Relaxed structures from a DFT study of AlEt3 adsorbed on bare rutile SnO2(110)

They can include metastable forms and reference structures, such as a clean host or a free molecule. Learned potentials proposed many of the starting structures, and made any amorphous part.

A slab (AlC6H15O96Sn48), relaxed in r2SCAN+rVV10 with the first 72 atoms held:
166
Lattice="11.7086 0 0 4.0184 10.9974 0 0 0 34" pbc="T T F"
O 7.163 0.916 5
O 9.784 2.749 5
O 12.405 4.582 5
O 3.318 6.415 5
O 5.939 8.248 5
O 8.56 10.081 5
Sn 5.852 0 6.164
Sn 8.473 1.833 6.164
Sn 11.095 3.666 6.164
Sn 13.716 5.498 6.164
Sn 4.628 7.331 6.164
Sn 7.25 9.164 6.164
O 9.682 0.104 6.285
O 4.644 1.728 6.286
O 12.303 1.937 6.285
O 7.265 3.561 6.286
O 3.216 3.77 6.285
O 9.886 5.394 6.286
O 5.837 5.603 6.285
O 12.507 7.226 6.286
O 8.458 7.436 6.285
O 3.42 9.059 6.286
O 11.079 9.269 6.285
O 6.041 10.892 6.286
Sn 11.706 0 6.57
Sn 2.619 1.833 6.57
Sn 5.24 3.666 6.57
Sn 7.861 5.498 6.57
Sn 10.482 7.331 6.57
Sn 13.104 9.164 6.57
O 7.163 0.916 7.616
O 9.784 2.749 7.616
O 12.405 4.582 7.616
O 3.318 6.415 7.616
O 5.939 8.248 7.616
O 8.56 10.08 7.616
O 11.706 0 8.556
O 2.619 1.833 8.556
O 5.24 3.666 8.556
O 7.861 5.499 8.556
O 10.482 7.332 8.556
O 13.103 9.165 8.556
Sn 7.163 0.916 9.634
Sn 9.784 2.749 9.634
Sn 12.405 4.582 9.634
Sn 3.317 6.415 9.634
Sn 5.939 8.248 9.634
Sn 8.56 10.081 9.634
O 9.226 0.756 9.745
O 5.099 1.077 9.744
O 11.848 2.589 9.745
O 7.72 2.91 9.744
O 2.76 4.421 9.745
O 10.341 4.743 9.744
O 5.381 6.254 9.745
O 12.962 6.576 9.744
O 8.002 8.087 9.745
O 3.875 8.409 9.744
O 10.623 9.92 9.745
O 6.496 10.242 9.744
Sn 1.308 0.916 9.898
Sn 3.929 2.749 9.898
Sn 6.551 4.582 9.898
Sn 9.172 6.415 9.898
Sn 11.793 8.248 9.898
Sn 14.414 10.081 9.898
O 11.706 0 11.166
O 2.619 1.833 11.166
O 5.24 3.666 11.166
O 7.861 5.498 11.166
O 10.482 7.331 11.166
O 13.104 9.164 11.166
O 7.152 0.924 11.71
O 9.819 2.767 11.723
O 3.29 6.388 11.726
O 5.934 8.261 11.712
O 8.552 10.091 11.718
O 12.409 4.577 11.758
Sn 8.481 1.84 12.95
Sn 5.853 0.001 12.982
Sn 4.618 7.326 12.956
Sn 7.246 9.163 12.983
O 9.638 0.158 13.116
O 7.307 3.509 13.122
Sn 11.116 3.685 13.073
Sn 13.692 5.487 13.072
O 5.799 5.663 13.112
O 8.414 7.497 13.125
O 3.455 9.001 13.12
O 11.038 9.332 13.125
O 4.678 1.672 13.159
Sn 2.619 1.834 13.245
O 12.276 1.984 13.182
Sn 5.248 3.673 13.224
O 3.181 3.813 13.181
O 9.919 5.348 13.163
Sn 7.859 5.503 13.246
O 12.54 7.18 13.162
Sn 13.101 9.167 13.248
O 6.082 10.842 13.159
Sn 15.715 10.991 13.227
Sn 10.479 7.336 13.25
O 7.159 0.92 14.318
O 9.757 2.714 14.3
O 3.355 6.429 14.314
O 5.937 8.247 14.321
O 8.562 10.079 14.324
O 12.411 4.585 14.458
O 5.3 3.667 15.235
O 4.003 10.928 15.239
O 2.649 1.8 15.305
O 7.807 5.548 15.262
O 10.439 7.399 15.264
O 13.09 9.213 15.265
Sn 7.152 0.916 16.3
Sn 9.772 2.727 16.276
Sn 3.338 6.426 16.292
Sn 5.944 8.252 16.304
Sn 8.571 10.064 16.299
O 11.778 2.559 16.445
O 10.276 4.656 16.428
O 2.81 4.489 16.52
O 13.065 6.595 16.491
O 9.172 0.799 16.613
Sn 1.253 0.899 16.594
O 5.104 1.021 16.616
Sn 3.971 2.803 16.593
O 7.744 2.844 16.589
Sn 12.381 4.599 16.593
O 5.357 6.316 16.626
O 7.957 8.151 16.641
O 3.935 8.37 16.613
O 10.581 9.984 16.631
O 6.541 10.219 16.588
Sn 6.573 4.591 16.721
Sn 9.179 6.394 16.69
Sn 11.813 8.238 16.698
Sn 14.401 10.073 16.727
O 0.019 0.014 17.866
O 2.589 1.898 17.906
O 5.267 3.605 17.858
O 7.875 5.499 17.897
O 10.522 7.272 17.86
O 13.091 9.174 17.9
C 12.296 4.571 18.761
H 12.096 5.609 19.036
H 11.386 2.593 19.071
H 10.242 3.951 19.095
H 1.605 4.342 19.088
H 6.313 9.938 19.128
H 3.842 5.049 19.329
C 11.255 3.639 19.369
Al 2.576 2.004 19.667
C 6.42 10.15 20.195
H 0.667 0.428 20.275
H 4.742 2.913 20.334
C 3.72 4.797 20.386
H 7.489 10.141 20.431
C 1.724 0.491 20.549
H 11.294 3.672 20.462
C 3.736 3.278 20.588
H 2.792 5.247 20.744
H 5.972 9.311 20.734
H 4.544 5.276 20.92
H 1.761 0.65 21.633
H 3.605 3.048 21.654

A slab (AlC6H15O96Sn48), relaxed in r2SCAN+rVV10 with the first 72 atoms held:
166
Lattice="11.7086 0 0 4.0184 10.9974 0 0 0 34" pbc="T T F"
O 7.163 0.916 5
O 9.784 2.749 5
O 12.405 4.582 5
O 3.318 6.415 5
O 5.939 8.248 5
O 8.56 10.081 5
Sn 5.852 0 6.164
Sn 8.473 1.833 6.164
Sn 11.095 3.666 6.164
Sn 13.716 5.498 6.164
Sn 4.628 7.331 6.164
Sn 7.25 9.164 6.164
O 9.682 0.104 6.285
O 4.644 1.728 6.286
O 12.303 1.937 6.285
O 7.265 3.561 6.286
O 3.216 3.77 6.285
O 9.886 5.394 6.286
O 5.837 5.603 6.285
O 12.507 7.226 6.286
O 8.458 7.436 6.285
O 3.42 9.059 6.286
O 11.079 9.269 6.285
O 6.041 10.892 6.286
Sn 11.706 0 6.57
Sn 2.619 1.833 6.57
Sn 5.24 3.666 6.57
Sn 7.861 5.498 6.57
Sn 10.482 7.331 6.57
Sn 13.104 9.164 6.57
O 7.163 0.916 7.616
O 9.784 2.749 7.616
O 12.405 4.582 7.616
O 3.318 6.415 7.616
O 5.939 8.248 7.616
O 8.56 10.08 7.616
O 11.706 0 8.556
O 2.619 1.833 8.556
O 5.24 3.666 8.556
O 7.861 5.499 8.556
O 10.482 7.332 8.556
O 13.103 9.165 8.556
Sn 7.163 0.916 9.634
Sn 9.784 2.749 9.634
Sn 12.405 4.582 9.634
Sn 3.317 6.415 9.634
Sn 5.939 8.248 9.634
Sn 8.56 10.081 9.634
O 9.226 0.756 9.745
O 5.099 1.077 9.744
O 11.848 2.589 9.745
O 7.72 2.91 9.744
O 2.76 4.421 9.745
O 10.341 4.743 9.744
O 5.381 6.254 9.745
O 12.962 6.576 9.744
O 8.002 8.087 9.745
O 3.875 8.409 9.744
O 10.623 9.92 9.745
O 6.496 10.242 9.744
Sn 1.308 0.916 9.898
Sn 3.929 2.749 9.898
Sn 6.551 4.582 9.898
Sn 9.172 6.415 9.898
Sn 11.793 8.248 9.898
Sn 14.414 10.081 9.898
O 11.706 0 11.166
O 2.619 1.833 11.166
O 5.24 3.666 11.166
O 7.861 5.498 11.166
O 10.482 7.331 11.166
O 13.104 9.164 11.166
O 7.175 0.914 11.724
O 9.787 2.742 11.73
O 12.402 4.571 11.723
O 3.321 6.426 11.723
O 5.934 8.253 11.731
O 8.549 10.081 11.723
Sn 5.853 -0.001 12.978
Sn 8.476 1.835 13.005
Sn 11.09 3.663 13.002
Sn 13.716 5.498 12.976
Sn 4.633 7.333 13.005
Sn 7.246 9.16 13.003
O 4.687 1.673 13.138
O 3.18 3.828 13.139
O 12.543 7.167 13.138
O 11.036 9.322 13.139
Sn 0 0 13.238
O 9.649 0.158 13.168
Sn 2.626 1.836 13.229
O 12.265 1.988 13.165
O 7.304 3.505 13.152
Sn 5.242 3.666 13.25
O 9.924 5.337 13.151
O 5.799 5.658 13.154
O 8.418 7.49 13.152
O 3.459 9.009 13.168
Sn 13.097 9.159 13.228
O 6.077 10.838 13.164
Sn 7.862 5.498 13.254
Sn 10.48 7.329 13.251
O 7.156 0.911 14.333
O 12.409 4.586 14.33
O 3.311 6.409 14.33
O 8.566 10.082 14.33
O 9.782 2.754 14.36
O 5.943 8.244 14.362
O 2.648 1.849 15.246
O 13.075 9.143 15.244
O 0.005 0.002 15.287
O 5.244 3.664 15.276
O 7.864 5.496 15.281
O 10.479 7.327 15.278
Sn 7.162 0.908 16.316
Sn 12.408 4.58 16.31
Sn 3.312 6.412 16.311
Sn 8.563 10.08 16.31
Sn 9.78 2.75 16.361
Sn 5.939 8.242 16.365
O 9.199 0.786 16.56
Sn 1.346 0.941 16.624
O 5.135 1.018 16.617
O 11.828 2.627 16.569
O 7.752 2.838 16.621
O 2.721 4.472 16.611
O 10.395 4.684 16.63
O 5.327 6.304 16.614
O 13 6.52 16.614
O 7.968 8.154 16.63
O 3.894 8.366 16.556
O 10.587 9.97 16.614
Sn 14.381 10.054 16.609
O 6.53 10.209 16.571
Sn 3.944 2.757 16.723
Sn 6.551 4.58 16.724
Sn 9.17 6.412 16.73
Sn 11.78 8.235 16.726
O 2.604 1.828 17.864
O 5.243 3.667 17.904
O 7.858 5.496 17.899
O 10.48 7.327 17.906
O 13.121 9.172 17.861
O 4.028 10.994 17.868
H 10.175 2.39 18.6
H 5.7 8.738 18.583
H 9.029 0.14 19.424
H 8.63 2.608 19.447
H 5.291 7.193 19.364
C 5.357 8.269 19.544
H 3.199 8.474 19.54
C 9.645 2.221 19.573
Al 15.533 10.876 19.68
H 3.008 0.147 19.83
C 9.739 0.763 19.99
H 1.251 1.971 20.048
C 4.073 8.925 20.035
H 6.202 8.434 20.215
H 10.168 2.89 20.261
C 1.203 1.045 20.625
C 2.561 0.402 20.792
H 9.468 0.678 21.048
H 3.964 8.717 21.106
H 3.259 1.093 21.285
H 6.535 10.498 21.406
H 0.707 1.242 21.582

A slab (AlC6H15O96Sn48), relaxed in r2SCAN+rVV10 with the first 72 atoms held:
166
Lattice="11.7086 0 0 4.0184 10.9974 0 0 0 34" pbc="T T F"
O 7.163 0.916 5
O 9.784 2.749 5
O 12.405 4.582 5
O 3.318 6.415 5
O 5.939 8.248 5
O 8.56 10.081 5
Sn 5.852 0 6.164
Sn 8.473 1.833 6.164
Sn 11.095 3.666 6.164
Sn 13.716 5.498 6.164
Sn 4.628 7.331 6.164
Sn 7.25 9.164 6.164
O 9.682 0.104 6.285
O 4.644 1.728 6.286
O 12.303 1.937 6.285
O 7.265 3.561 6.286
O 3.216 3.77 6.285
O 9.886 5.394 6.286
O 5.837 5.603 6.285
O 12.507 7.226 6.286
O 8.458 7.436 6.285
O 3.42 9.059 6.286
O 11.079 9.269 6.285
O 6.041 10.892 6.286
Sn 11.706 0 6.57
Sn 2.619 1.833 6.57
Sn 5.24 3.666 6.57
Sn 7.861 5.498 6.57
Sn 10.482 7.331 6.57
Sn 13.104 9.164 6.57
O 7.163 0.916 7.616
O 9.784 2.749 7.616
O 12.405 4.582 7.616
O 3.318 6.415 7.616
O 5.939 8.248 7.616
O 8.56 10.08 7.616
O 11.706 0 8.556
O 2.619 1.833 8.556
O 5.24 3.666 8.556
O 7.861 5.499 8.556
O 10.482 7.332 8.556
O 13.103 9.165 8.556
Sn 7.163 0.916 9.634
Sn 9.784 2.749 9.634
Sn 12.405 4.582 9.634
Sn 3.317 6.415 9.634
Sn 5.939 8.248 9.634
Sn 8.56 10.081 9.634
O 9.226 0.756 9.745
O 5.099 1.077 9.744
O 11.848 2.589 9.745
O 7.72 2.91 9.744
O 2.76 4.421 9.745
O 10.341 4.743 9.744
O 5.381 6.254 9.745
O 12.962 6.576 9.744
O 8.002 8.087 9.745
O 3.875 8.409 9.744
O 10.623 9.92 9.745
O 6.496 10.242 9.744
Sn 1.308 0.916 9.898
Sn 3.929 2.749 9.898
Sn 6.551 4.582 9.898
Sn 9.172 6.415 9.898
Sn 11.793 8.248 9.898
Sn 14.414 10.081 9.898
O 11.706 0 11.166
O 2.619 1.833 11.166
O 5.24 3.666 11.166
O 7.861 5.498 11.166
O 10.482 7.331 11.166
O 13.104 9.164 11.166
O 7.166 0.91 11.731
O 9.781 2.739 11.723
O 12.408 4.594 11.724
O 3.312 6.421 11.731
O 5.928 8.249 11.723
O 8.571 10.08 11.724
Sn 5.854 0.003 13.006
Sn 8.468 1.831 13.002
Sn 11.094 3.666 12.978
Sn 2.011 5.5 13.006
Sn 4.625 7.328 13.002
Sn 7.249 9.165 12.978
O 12.266 1.996 13.139
O 9.921 5.335 13.139
O 8.414 7.49 13.138
O 6.083 10.839 13.139
Sn 0.004 0.005 13.231
O 9.643 0.157 13.164
O 4.683 1.674 13.153
O 7.302 3.505 13.152
O 3.177 3.826 13.153
O 5.797 5.658 13.152
O 12.546 7.177 13.168
Sn 10.475 7.327 13.228
O 3.455 9.006 13.165
Sn 13.105 9.165 13.238
O 11.045 9.323 13.168
Sn 2.62 1.834 13.251
Sn 5.24 3.666 13.254
Sn 7.859 5.497 13.252
O 9.787 2.754 14.33
O 12.399 4.577 14.333
O 5.944 8.25 14.331
O 8.553 10.077 14.333
O 7.16 0.922 14.361
O 3.322 6.411 14.361
O 0.025 0.02 15.247
O 10.451 7.311 15.243
O 2.62 1.834 15.277
O 5.24 3.666 15.281
O 7.856 5.496 15.278
O 13.109 9.168 15.285
Sn 9.786 2.749 16.311
Sn 12.399 4.582 16.315
Sn 5.939 8.25 16.311
Sn 8.557 10.076 16.315
Sn 7.158 0.918 16.362
Sn 3.317 6.411 16.362
O 9.206 0.797 16.566
O 5.129 1.008 16.62
O 11.806 2.641 16.615
O 7.772 2.853 16.629
O 2.705 4.475 16.622
O 10.377 4.689 16.614
O 5.346 6.324 16.631
O 12.982 6.537 16.558
O 7.964 8.14 16.615
Sn 11.758 8.223 16.605
O 3.906 8.376 16.566
O 10.593 9.952 16.557
Sn 14.45 10.107 16.625
O 6.531 10.185 16.614
Sn 1.32 0.925 16.727
Sn 3.928 2.749 16.726
Sn 6.547 4.58 16.731
Sn 9.156 6.404 16.726
O 2.621 1.835 17.905
O 5.237 3.663 17.9
O 7.857 5.496 17.906
O 10.498 7.342 17.858
O 13.107 9.168 17.863
O 15.71 10.987 17.867
H 7.567 0.55 18.592
H 3.099 6.926 18.594
H 6.029 0.792 19.451
H 2.799 5.405 19.462
H 12.323 6.603 19.478
H 10.418 9.323 19.45
C 7.042 0.398 19.57
C 2.782 6.491 19.577
Al 12.903 9.035 19.672
C 13.157 7.08 20.016
C 11.147 9.937 20
H 7.578 1.069 20.245
H 3.602 6.763 20.246
H 10.307 0.118 20.273
H 3.625 9.664 20.317
C 14.378 10.086 20.633
H 13.009 6.862 21.08
H 10.878 9.868 21.06
C 14.133 9.963 22.122
H 13.166 10.377 22.419
H 14.169 8.926 22.465
H 14.898 10.51 22.69

A slab (AlC6H15O96Sn48), relaxed in r2SCAN+rVV10 with the first 72 atoms held:
166
Lattice="11.7086 0 0 4.0184 10.9974 0 0 0 34" pbc="T T F"
O 7.163 0.916 5
O 9.784 2.749 5
O 12.405 4.582 5
O 3.318 6.415 5
O 5.939 8.248 5
O 8.56 10.081 5
Sn 5.852 0 6.164
Sn 8.473 1.833 6.164
Sn 11.095 3.666 6.164
Sn 13.716 5.498 6.164
Sn 4.628 7.331 6.164
Sn 7.25 9.164 6.164
O 9.682 0.104 6.285
O 4.644 1.728 6.286
O 12.303 1.937 6.285
O 7.265 3.561 6.286
O 3.216 3.77 6.285
O 9.886 5.394 6.286
O 5.837 5.603 6.285
O 12.507 7.226 6.286
O 8.458 7.436 6.285
O 3.42 9.059 6.286
O 11.079 9.269 6.285
O 6.041 10.892 6.286
Sn 11.706 0 6.57
Sn 2.619 1.833 6.57
Sn 5.24 3.666 6.57
Sn 7.861 5.498 6.57
Sn 10.482 7.331 6.57
Sn 13.104 9.164 6.57
O 7.163 0.916 7.616
O 9.784 2.749 7.616
O 12.405 4.582 7.616
O 3.318 6.415 7.616
O 5.939 8.248 7.616
O 8.56 10.08 7.616
O 11.706 0 8.556
O 2.619 1.833 8.556
O 5.24 3.666 8.556
O 7.861 5.499 8.556
O 10.482 7.332 8.556
O 13.103 9.165 8.556
Sn 7.163 0.916 9.634
Sn 9.784 2.749 9.634
Sn 12.405 4.582 9.634
Sn 3.317 6.415 9.634
Sn 5.939 8.248 9.634
Sn 8.56 10.081 9.634
O 9.226 0.756 9.745
O 5.099 1.077 9.744
O 11.848 2.589 9.745
O 7.72 2.91 9.744
O 2.76 4.421 9.745
O 10.341 4.743 9.744
O 5.381 6.254 9.745
O 12.962 6.576 9.744
O 8.002 8.087 9.745
O 3.875 8.409 9.744
O 10.623 9.92 9.745
O 6.496 10.242 9.744
Sn 1.308 0.916 9.898
Sn 3.929 2.749 9.898
Sn 6.551 4.582 9.898
Sn 9.172 6.415 9.898
Sn 11.793 8.248 9.898
Sn 14.414 10.081 9.898
O 11.706 0 11.166
O 2.619 1.833 11.166
O 5.24 3.666 11.166
O 7.861 5.498 11.166
O 10.482 7.331 11.166
O 13.104 9.164 11.166
O 7.163 0.916 11.73
O 9.772 2.77 11.731
O 12.39 4.601 11.731
O 3.318 6.416 11.731
O 5.953 8.23 11.732
O 8.571 10.06 11.731
Sn 5.852 0.006 12.996
Sn 8.472 1.827 12.996
Sn 11.094 3.666 12.997
Sn 2.013 5.497 12.997
Sn 4.623 7.334 13
Sn 7.249 9.164 12.998
O 9.646 0.161 13.17
O 4.679 1.672 13.168
O 12.262 1.995 13.167
O 7.296 3.5 13.164
O 3.174 3.823 13.169
O 9.915 5.353 13.246
Sn 7.84 5.484 13.202
O 5.79 5.654 13.166
O 12.553 7.176 13.164
Sn 10.504 7.347 13.203
O 8.429 7.477 13.243
O 3.46 9.008 13.169
O 11.047 9.331 13.166
O 6.081 10.835 13.166
Sn 0.001 0.002 13.261
Sn 2.616 1.83 13.261
Sn 5.231 3.66 13.259
Sn 13.113 9.171 13.26
O 9.779 2.748 14.344
O 12.409 4.586 14.345
O 5.936 8.245 14.35
O 8.564 10.082 14.345
O 7.16 0.918 14.365
O 3.316 6.417 14.367
O 0.004 0.001 15.3
O 2.616 1.828 15.301
O 5.234 3.663 15.306
O 7.77 5.434 15.267
O 10.576 7.394 15.27
O 13.109 9.166 15.306
Sn 9.796 2.724 16.325
Sn 12.422 4.564 16.326
Sn 9.182 6.401 16.315
Sn 5.928 8.262 16.334
Sn 8.552 10.097 16.326
Sn 7.157 0.924 16.357
Sn 3.312 6.422 16.359
O 10.362 4.713 16.54
O 7.991 8.105 16.549
O 9.177 0.801 16.638
O 5.139 1.03 16.649
O 2.731 4.486 16.648
Sn 1.312 0.913 16.749
O 11.801 2.652 16.675
O 7.778 2.903 16.698
Sn 6.514 4.564 16.742
O 5.383 6.312 16.706
O 12.948 6.521 16.703
Sn 11.823 8.278 16.743
O 3.906 8.353 16.651
O 10.569 9.94 16.701
O 6.546 10.173 16.695
Sn 3.923 2.748 16.759
Sn 14.419 10.085 16.756
O 11.7 0.012 17.933
O 2.602 1.852 17.935
O 8.045 5.646 17.927
O 10.271 7.22 17.937
O 5.253 3.671 17.957
O 13.094 9.157 17.958
Al 9.038 6.601 19.04
H 9.075 2.606 19.054
H 12.311 3.682 19.123
H 10.078 4.813 19.1
H 12.454 5.467 19.146
H 10.732 1.994 19.333
H 7.368 9.126 19.501
H 6.316 7.715 19.642
C 12.108 4.589 19.701
C 9.812 2.328 19.819
C 10.632 4.714 20.057
C 7.07 8.311 20.167
H 9.403 1.457 20.334
H 12.716 4.521 20.605
C 8.271 7.446 20.6
H 10.497 5.614 20.678
C 10.027 3.502 20.766
H 6.57 8.774 21.02
H 9.011 8.06 21.124
H 9.07 3.785 21.215
H 7.94 6.689 21.318
H 10.687 3.212 21.589

A slab (AlC6H15O96Sn48), relaxed in r2SCAN+rVV10 with the first 72 atoms held:
166
Lattice="11.7086 0 0 4.0184 10.9974 0 0 0 34" pbc="T T F"
O 7.163 0.916 5
O 9.784 2.749 5
O 12.405 4.582 5
O 3.318 6.415 5
O 5.939 8.248 5
O 8.56 10.081 5
Sn 5.852 0 6.164
Sn 8.473 1.833 6.164
Sn 11.095 3.666 6.164
Sn 13.716 5.498 6.164
Sn 4.628 7.331 6.164
Sn 7.25 9.164 6.164
O 9.682 0.104 6.285
O 4.644 1.728 6.286
O 12.303 1.937 6.285
O 7.265 3.561 6.286
O 3.216 3.77 6.285
O 9.886 5.394 6.286
O 5.837 5.603 6.285
O 12.507 7.226 6.286
O 8.458 7.436 6.285
O 3.42 9.059 6.286
O 11.079 9.269 6.285
O 6.041 10.892 6.286
Sn 11.706 0 6.57
Sn 2.619 1.833 6.57
Sn 5.24 3.666 6.57
Sn 7.861 5.498 6.57
Sn 10.482 7.331 6.57
Sn 13.104 9.164 6.57
O 7.163 0.916 7.616
O 9.784 2.749 7.616
O 12.405 4.582 7.616
O 3.318 6.415 7.616
O 5.939 8.248 7.616
O 8.56 10.08 7.616
O 11.706 0 8.556
O 2.619 1.833 8.556
O 5.24 3.666 8.556
O 7.861 5.499 8.556
O 10.482 7.332 8.556
O 13.103 9.165 8.556
Sn 7.163 0.916 9.634
Sn 9.784 2.749 9.634
Sn 12.405 4.582 9.634
Sn 3.317 6.415 9.634
Sn 5.939 8.248 9.634
Sn 8.56 10.081 9.634
O 9.226 0.756 9.745
O 5.099 1.077 9.744
O 11.848 2.589 9.745
O 7.72 2.91 9.744
O 2.76 4.421 9.745
O 10.341 4.743 9.744
O 5.381 6.254 9.745
O 12.962 6.576 9.744
O 8.002 8.087 9.745
O 3.875 8.409 9.744
O 10.623 9.92 9.745
O 6.496 10.242 9.744
Sn 1.308 0.916 9.898
Sn 3.929 2.749 9.898
Sn 6.551 4.582 9.898
Sn 9.172 6.415 9.898
Sn 11.793 8.248 9.898
Sn 14.414 10.081 9.898
O 11.706 0 11.166
O 2.619 1.833 11.166
O 5.24 3.666 11.166
O 7.861 5.498 11.166
O 10.482 7.331 11.166
O 13.104 9.164 11.166
O 7.172 0.911 11.726
O 9.789 2.74 11.729
O 12.406 4.573 11.726
O 3.316 6.426 11.726
O 5.932 8.257 11.729
O 8.551 10.086 11.726
Sn 5.852 0 12.986
Sn 8.474 1.835 12.997
Sn 11.092 3.666 12.995
Sn 13.715 5.498 12.985
Sn 4.63 7.332 12.997
Sn 7.249 9.162 12.995
O 12.542 7.168 13.148
O 11.035 9.323 13.148
Sn 11.708 0.001 13.233
O 9.648 0.158 13.182
O 4.686 1.675 13.151
Sn 2.627 1.838 13.231
O 12.265 1.989 13.178
O 7.304 3.506 13.159
O 3.179 3.829 13.152
O 9.924 5.338 13.159
O 5.798 5.66 13.16
O 8.418 7.492 13.16
O 3.457 9.01 13.182
Sn 13.094 9.158 13.225
O 6.076 10.839 13.177
Sn 5.243 3.668 13.254
Sn 7.861 5.499 13.256
Sn 10.479 7.33 13.257
O 7.159 0.914 14.341
O 9.782 2.754 14.349
O 12.407 4.583 14.339
O 3.313 6.415 14.338
O 5.941 8.247 14.35
O 8.56 10.084 14.34
O 13.067 9.14 15.249
O 0.006 0.004 15.297
O 2.648 1.849 15.259
O 5.244 3.667 15.287
O 7.862 5.498 15.289
O 10.481 7.332 15.291
Sn 7.16 0.916 16.323
Sn 9.773 2.762 16.337
Sn 12.406 4.584 16.32
Sn 3.314 6.415 16.32
Sn 5.945 8.236 16.338
Sn 8.564 10.08 16.32
O 9.208 0.798 16.587
Sn 1.346 0.943 16.62
O 5.129 1.021 16.637
O 11.815 2.62 16.602
O 7.754 2.844 16.643
O 2.719 4.471 16.626
O 10.391 4.687 16.64
O 5.33 6.31 16.638
O 13.003 6.528 16.636
O 7.965 8.153 16.64
O 3.905 8.377 16.583
O 10.594 9.976 16.636
Sn 14.374 10.054 16.578
O 6.517 10.202 16.613
Sn 3.942 2.76 16.732
Sn 6.551 4.584 16.736
Sn 9.172 6.416 16.738
Sn 11.783 8.241 16.748
O 2.589 1.83 17.887
O 5.239 3.668 17.92
O 7.86 5.499 17.913
O 10.479 7.332 17.925
O 13.145 9.192 17.879
O 15.718 10.987 17.898
H 10.3 2.465 18.717
H 5.721 8.792 18.714
H 8.969 0.33 19.559
H 8.81 2.802 19.619
H 5.387 7.268 19.559
Al 15.381 10.803 19.632
C 9.796 2.334 19.692
C 5.432 8.353 19.687
H 2.884 0.043 19.776
H 1.122 1.829 19.789
H 3.266 8.437 19.774
C 9.763 0.862 20.103
C 4.13 8.968 20.203
H 6.279 8.563 20.34
H 10.39 2.944 20.379
C 1.237 1.122 20.612
C 2.553 0.455 20.731
H 3.308 1.213 20.993
H 9.504 0.779 21.163
H 4.054 8.832 21.286
H 0.675 1.34 21.516
H 6.587 10.685 21.504
